Relaxed surfaces of LiNiGe (P63/mmc)

Miller indices refer to the conventional cell with roughly a = 4.1 Å, c = 5.1 Å. A slab's termination, or an adsorbate's site, needn't be the most stable one. Unless it was free, the lattice is the bulk crystal's, which may come from another functional.

A (0001) slab (8 Ge, 8 Li and 8 Ni atoms), relaxed in RPBE:
24
Lattice="4.2028 0 0 0 7.2795 0 0 0 24.486" pbc="T T F"
Li 0 7.24 7.074
Ge 2.101 6.011 8.29
Ge 0 2.44 8.355
Ni 2.101 1.161 8.545
Ni 0 4.879 8.82
Li 2.101 3.601 9.536
Li 0 0.024 9.674
Ni 2.101 6.049 10.777
Ni 0 2.449 10.918
Ge 2.101 1.219 10.951
Ge 0 4.862 11.174
Li 0 0.062 12.25
Li 2.101 3.577 12.236
Ge 2.101 6.057 13.312
Ge 0 2.421 13.535
Ni 2.101 1.19 13.568
Ni 0 4.87 13.709
Li 2.101 3.615 14.812
Li 0 0.039 14.95
Ni 2.101 6.04 15.666
Ni 0 2.479 15.941
Ge 2.101 1.2 16.131
Ge 0 4.909 16.196
Li 2.101 3.679 17.412

A (0001) slab with H added as an adsorbate (16 Ge, 1 H, 16 Li and 16 Ni atoms), relaxed in RPBE with the first 34 atoms held:
49
Lattice="4.2028 7.2795 0 -4.2028 7.2795 0 0 0 24.486" pbc="T T F"
Li 0 7.24 5.824
Li 0 14.519 5.824
Ge -2.101 6.011 7.04
Ge 2.101 6.011 7.04
Ge 0 2.44 7.105
Ge 0 9.719 7.105
Ni -2.101 8.44 7.295
Ni 2.101 8.44 7.295
Ni 0 4.879 7.57
Ni 0 12.158 7.57
Li -2.101 10.88 8.286
Li 2.101 10.88 8.286
Li 0 0.024 8.424
Li 0 7.304 8.424
Ni -2.101 6.049 9.527
Ni 2.101 6.049 9.527
Ni 0 2.449 9.668
Ge -2.101 8.498 9.701
Ge 2.101 8.498 9.701
Ni 0 9.729 9.668
Ge 0 4.862 9.924
Ge 0 12.141 9.924
Li 0 0.062 11
Li 0 7.342 11
Li -2.101 10.857 10.986
Li 2.101 10.857 10.986
Ge -2.101 6.057 12.062
Ge 2.101 6.057 12.062
Ge 0 2.421 12.285
Ni -2.101 8.47 12.318
Ni 2.101 8.47 12.318
Ge 0 9.7 12.285
Ni 0 4.87 12.459
Ni 0 12.149 12.459
Li -2.101 10.89 13.572
Li 2.101 10.902 13.555
Li 0.003 0.016 13.692
Li -0.003 7.296 13.692
Ni -2.101 6.01 14.448
Ni 2.101 6.006 14.487
Ni 0.022 2.448 14.698
Ni -0.022 9.728 14.698
Ge -0.018 4.859 14.939
Ge -2.101 8.456 14.888
Ge 2.101 8.565 14.856
Ge 0.018 12.138 14.939
H 2.101 6.933 15.739
Li -2.101 3.678 16.175
Li 2.101 3.651 16.154

A (0001) slab with H added as an adsorbate (16 Ge, 1 H, 16 Li and 16 Ni atoms), relaxed in RPBE with the first 34 atoms held:
49
Lattice="4.2028 7.2795 0 -4.2028 7.2795 0 0 0 24.486" pbc="T T F"
Li 0 7.24 5.824
Li 0 14.519 5.824
Ge -2.101 6.011 7.04
Ge 2.101 6.011 7.04
Ge 0 2.44 7.105
Ge 0 9.719 7.105
Ni -2.101 8.44 7.295
Ni 2.101 8.44 7.295
Ni 0 4.879 7.57
Ni 0 12.158 7.57
Li -2.101 10.88 8.286
Li 2.101 10.88 8.286
Li 0 0.024 8.424
Li 0 7.304 8.424
Ni -2.101 6.049 9.527
Ni 2.101 6.049 9.527
Ni 0 2.449 9.668
Ge -2.101 8.498 9.701
Ge 2.101 8.498 9.701
Ni 0 9.729 9.668
Ge 0 4.862 9.924
Ge 0 12.141 9.924
Li 0 0.062 11
Li 0 7.342 11
Li -2.101 10.857 10.986
Li 2.101 10.857 10.986
Ge -2.101 6.057 12.062
Ge 2.101 6.057 12.062
Ge 0 2.421 12.285
Ni -2.101 8.47 12.318
Ni 2.101 8.47 12.318
Ge 0 9.7 12.285
Ni 0 4.87 12.459
Ni 0 12.149 12.459
Li 0 7.336 13.647
Li -2.11 10.897 13.578
Li 2.11 10.897 13.578
Li 0 0.071 13.722
Ni -2.116 6.048 14.443
Ni 2.116 6.048 14.443
Ni 0 9.773 14.721
Ni 0 2.549 14.86
Ge 0 5.024 14.914
Ge -2.061 8.469 14.857
Ge 2.061 8.469 14.857
Ge 0 12.185 14.956
Li -2.021 3.645 16.19
Li 2.021 3.645 16.19
H 0 2.707 16.372
